Relaxed surfaces of NiAl3Pd3AuCd (Amm2)

Miller indices refer to the conventional cell with roughly a = 4.2 Å, b = 4.2 Å, c = 29.6 Å. A slab's termination, or an adsorbate's site, needn't be the most stable one. Unless it was free, the lattice is the bulk crystal's, which may come from another functional.

A (001) slab (6 Al, 2 Au, 2 Cd, 2 Ni and 6 Pd atoms), relaxed in r2SCAN with the first 10 atoms held:
18
Lattice="4.1879 0 0 0 4.1942 0 0 0 27.3795" pbc="T T F"
Cd 2.094 2.097 5.923
Au 0 0 6.022
Pd 2.094 0 7.959
Pd 0 2.097 7.957
Al 0 0 9.453
Al 2.094 2.097 9.472
Ni 2.094 0 10.874
Ni 0 2.097 10.865
Al 0 0 12.222
Al 2.094 2.097 12.226
Pd 2.094 0 13.825
Pd 0 2.097 13.826
Al 0 0 15.439
Al 2.094 2.097 15.434
Pd 2.094 0 16.936
Pd 0 2.097 16.937
Au 0 0 18.878
Cd 2.094 2.097 18.986

A (001) slab with H added as an adsorbate (24 Al, 8 Au, 8 Cd, 1 H, 8 Ni and 24 Pd atoms), relaxed in r2SCAN with the first 40 atoms held:
73
Lattice="0 8.3883 0 -8.3758 -4.1942 0 0 0 27.3795" pbc="T T F"
Cd -6.282 -2.097 5.923
Cd -6.282 2.097 5.923
Cd -2.094 2.097 5.923
Cd -2.094 6.291 5.923
Au -4.188 0 6.022
Au 0 0 6.022
Au -4.188 4.194 6.022
Au 0 4.194 6.022
Pd -4.188 -2.097 7.957
Pd -6.282 0 7.959
Pd -2.094 0 7.959
Pd -4.188 2.097 7.957
Pd 0 2.097 7.957
Pd -6.282 4.194 7.959
Pd -2.094 4.194 7.959
Pd 0 6.291 7.957
Al -6.282 -2.097 9.472
Al -4.188 0 9.453
Al 0 0 9.453
Al -6.282 2.097 9.472
Al -2.094 2.097 9.472
Al -4.188 4.194 9.453
Al 0 4.194 9.453
Al -2.094 6.291 9.472
Ni -4.188 -2.097 10.865
Ni -6.282 0 10.874
Ni -2.094 0 10.874
Ni -4.188 2.097 10.865
Ni 0 2.097 10.865
Ni -6.282 4.194 10.874
Ni -2.094 4.194 10.874
Ni 0 6.291 10.865
Al -6.282 -2.097 12.226
Al -4.188 0 12.222
Al 0 0 12.222
Al -6.282 2.097 12.226
Al -2.094 2.097 12.226
Al -4.188 4.194 12.222
Al 0 4.194 12.222
Al -2.094 6.291 12.226
Pd -4.188 -2.097 13.825
Pd -6.278 0 13.814
Pd -2.1 0 13.839
Pd -4.188 2.097 13.825
Pd 0 2.098 13.837
Pd -6.276 4.194 13.839
Pd -2.098 4.194 13.814
Pd 0 6.29 13.836
Al -6.279 -2.092 15.438
Al -4.197 0 15.445
Al -6.279 2.091 15.437
Al -2.096 2.103 15.438
Al -4.179 4.194 15.445
Al 0 4.193 15.436
Al -2.097 6.285 15.437
Al 0 -0.001 15.466
Pd -4.188 -2.098 16.945
Pd -6.29 0 16.942
Pd -2.086 -0.001 16.927
Pd -4.188 2.097 16.945
Pd 0 2.077 16.93
Pd -6.29 4.194 16.927
Pd -2.086 4.194 16.942
Pd 0 6.307 16.927
Au -4.183 -0.001 18.87
Au -4.192 4.193 18.87
Au 0 4.192 18.864
Cd -6.288 -2.099 18.986
Au 0 0 18.998
Cd -6.289 2.099 18.985
Cd -2.088 2.095 18.986
Cd -2.087 6.293 18.985
H 0 8.356 20.611

A (001) slab with H added as an adsorbate (24 Al, 8 Au, 8 Cd, 1 H, 8 Ni and 24 Pd atoms), relaxed in r2SCAN with the first 40 atoms held:
73
Lattice="0 8.3883 0 -8.3758 -4.1942 0 0 0 27.3795" pbc="T T F"
Cd -6.282 -2.097 5.923
Cd -6.282 2.097 5.923
Cd -2.094 2.097 5.923
Cd -2.094 6.291 5.923
Au -4.188 0 6.022
Au 0 0 6.022
Au -4.188 4.194 6.022
Au 0 4.194 6.022
Pd -4.188 -2.097 7.957
Pd -6.282 0 7.959
Pd -2.094 0 7.959
Pd -4.188 2.097 7.957
Pd 0 2.097 7.957
Pd -6.282 4.194 7.959
Pd -2.094 4.194 7.959
Pd 0 6.291 7.957
Al -6.282 -2.097 9.472
Al -4.188 0 9.453
Al 0 0 9.453
Al -6.282 2.097 9.472
Al -2.094 2.097 9.472
Al -4.188 4.194 9.453
Al 0 4.194 9.453
Al -2.094 6.291 9.472
Ni -4.188 -2.097 10.865
Ni -6.282 0 10.874
Ni -2.094 0 10.874
Ni -4.188 2.097 10.865
Ni 0 2.097 10.865
Ni -6.282 4.194 10.874
Ni -2.094 4.194 10.874
Ni 0 6.291 10.865
Al -6.282 -2.097 12.226
Al -4.188 0 12.222
Al 0 0 12.222
Al -6.282 2.097 12.226
Al -2.094 2.097 12.226
Al -4.188 4.194 12.222
Al 0 4.194 12.222
Al -2.094 6.291 12.226
Pd -6.287 0.004 13.832
Pd -2.091 0.002 13.841
Pd -8.373 2.1 13.826
Pd -4.186 2.091 13.839
Pd 0.001 2.099 13.83
Pd -6.285 4.195 13.822
Pd -2.094 4.193 13.82
Pd -4.186 6.286 13.831
Al -6.285 -2.102 15.432
Al -6.277 2.115 15.443
Al -4.192 4.171 15.437
Al -0.018 4.194 15.437
Al -2.082 6.297 15.435
Al -4.19 -0.007 15.461
Al 0 0.002 15.457
Al -2.089 2.095 15.453
Pd -8.365 -2.095 16.946
Pd -6.303 0.003 16.895
Pd -8.369 2.101 16.94
Pd -2.107 4.201 16.926
Pd -4.187 6.273 16.896
Pd -2.12 -0.003 16.957
Pd -4.184 2.047 16.955
Pd -6.275 4.209 16.951
Au -8.373 -4.187 18.88
Au -4.183 4.172 18.861
Au -0.023 4.19 18.861
Cd -6.269 -2.086 19.019
Au -4.193 0.007 18.963
Cd -6.287 2.106 18.982
Cd -2.096 2.089 18.99
Cd -2.084 6.295 18.977
H -4.873 -0.721 20.285

A (001) slab with O added as an adsorbate (24 Al, 8 Au, 8 Cd, 8 Ni, 1 O and 24 Pd atoms), relaxed in r2SCAN with the first 40 atoms held:
73
Lattice="0 8.3883 0 -8.3758 -4.1942 0 0 0 27.3795" pbc="T T F"
Cd -6.282 -2.097 5.923
Cd -6.282 2.097 5.923
Cd -2.094 2.097 5.923
Cd -2.094 6.291 5.923
Au -4.188 0 6.022
Au 0 0 6.022
Au -4.188 4.194 6.022
Au 0 4.194 6.022
Pd -4.188 -2.097 7.957
Pd -6.282 0 7.959
Pd -2.094 0 7.959
Pd -4.188 2.097 7.957
Pd 0 2.097 7.957
Pd -6.282 4.194 7.959
Pd -2.094 4.194 7.959
Pd 0 6.291 7.957
Al -6.282 -2.097 9.472
Al -4.188 0 9.453
Al 0 0 9.453
Al -6.282 2.097 9.472
Al -2.094 2.097 9.472
Al -4.188 4.194 9.453
Al 0 4.194 9.453
Al -2.094 6.291 9.472
Ni -4.188 -2.097 10.865
Ni -6.282 0 10.874
Ni -2.094 0 10.874
Ni -4.188 2.097 10.865
Ni 0 2.097 10.865
Ni -6.282 4.194 10.874
Ni -2.094 4.194 10.874
Ni 0 6.291 10.865
Al -6.282 -2.097 12.226
Al -4.188 0 12.222
Al 0 0 12.222
Al -6.282 2.097 12.226
Al -2.094 2.097 12.226
Al -4.188 4.194 12.222
Al 0 4.194 12.222
Al -2.094 6.291 12.226
Pd -6.283 0 13.83
Pd -2.096 0 13.827
Pd -4.189 2.1 13.826
Pd 0 2.094 13.825
Pd -6.282 4.194 13.836
Pd -2.092 4.194 13.828
Pd -4.189 6.288 13.826
Pd 0 6.294 13.825
Al -6.283 -2.065 15.443
Al -0.025 0 15.442
Al -6.283 2.065 15.443
Al -4.165 4.194 15.444
Al -8.372 0 15.46
Al -4.193 0 15.46
Al -2.095 2.098 15.453
Al -2.095 6.291 15.453
Pd -6.285 4.194 16.843
Pd -8.36 -2.109 16.933
Pd -8.36 2.109 16.933
Pd -4.206 2.109 16.933
Pd -4.206 6.279 16.933
Pd -6.283 0 16.985
Pd -2.106 0 16.953
Pd -2.087 4.194 16.955
Au -8.356 0 18.873
Au -4.211 0 18.872
Au -0.118 0 18.882
Au -4.07 4.194 18.885
Cd -2.094 2.099 18.975
Cd -2.094 6.289 18.975
Cd -6.291 -2.095 19.05
Cd -6.291 2.095 19.05
O -6.243 4.194 19.759

A (001) slab with O added as an adsorbate (24 Al, 8 Au, 8 Cd, 8 Ni, 1 O and 24 Pd atoms), relaxed in r2SCAN with the first 32 atoms held:
73
Lattice="0 8.3883 0 -8.3758 -4.1942 0 0 0 27.3795" pbc="T T F"
Cd -6.282 -2.097 5.899
Cd -6.282 2.097 5.899
Cd -2.094 2.097 5.899
Cd -2.094 6.291 5.899
Au -4.188 0 6.006
Au 0 0 6.006
Au -4.188 4.194 6.006
Au 0 4.194 6.006
Pd -4.188 -2.097 7.947
Pd -6.282 0 7.948
Pd -2.094 0 7.948
Pd -4.188 2.097 7.947
Pd 0 2.097 7.947
Pd -6.282 4.194 7.948
Pd -2.094 4.194 7.948
Pd 0 6.291 7.947
Al -4.188 0 9.438
Al 0 0 9.438
Al -4.188 4.194 9.438
Al 0 4.194 9.438
Al -6.282 -2.097 9.459
Al -6.282 2.097 9.459
Al -2.094 2.097 9.459
Al -2.094 6.291 9.459
Pd -4.188 -2.097 11.058
Pd -6.282 0 11.069
Pd -2.094 0 11.069
Pd -4.188 2.097 11.058
Pd 0 2.097 11.058
Pd -6.282 4.194 11.069
Pd -2.094 4.194 11.069
Pd 0 6.291 11.058
Al -6.282 -2.097 12.669
Al -4.195 0 12.664
Al -6.282 2.097 12.669
Al -2.094 2.098 12.665
Al -8.369 4.194 12.664
Al -4.186 4.194 12.668
Al -0.002 4.194 12.668
Al -2.094 6.291 12.665
Ni -4.185 -2.096 14.026
Ni -6.294 0 14.035
Ni -2.094 0 14.027
Ni -4.185 2.096 14.026
Ni -0.002 2.096 14.026
Ni -6.27 4.194 14.035
Ni -2.094 4.194 14.039
Ni -0.002 6.292 14.026
Al -6.282 -2.097 15.424
Al -4.206 0 15.415
Al -6.282 2.097 15.424
Al -2.094 2.12 15.418
Al -8.358 4.194 15.415
Al -4.186 4.194 15.433
Al -0.001 4.194 15.433
Al -2.094 6.268 15.418
Pd -2.094 0 16.84
Pd -4.17 -2.085 16.916
Pd -6.282 0 16.928
Pd -4.17 2.085 16.916
Pd -0.017 2.085 16.916
Pd -6.282 4.194 16.928
Pd -0.017 6.304 16.916
Pd -2.094 4.194 16.952
Au -4.168 4.194 18.837
Au -0.02 4.194 18.837
Cd -6.282 -2.097 18.928
Au -4.312 0 18.87
Cd -6.282 2.097 18.928
Au -8.251 4.194 18.87
Cd -2.094 2.104 19.01
Cd -2.094 6.284 19.01
O -2.094 0 19.712
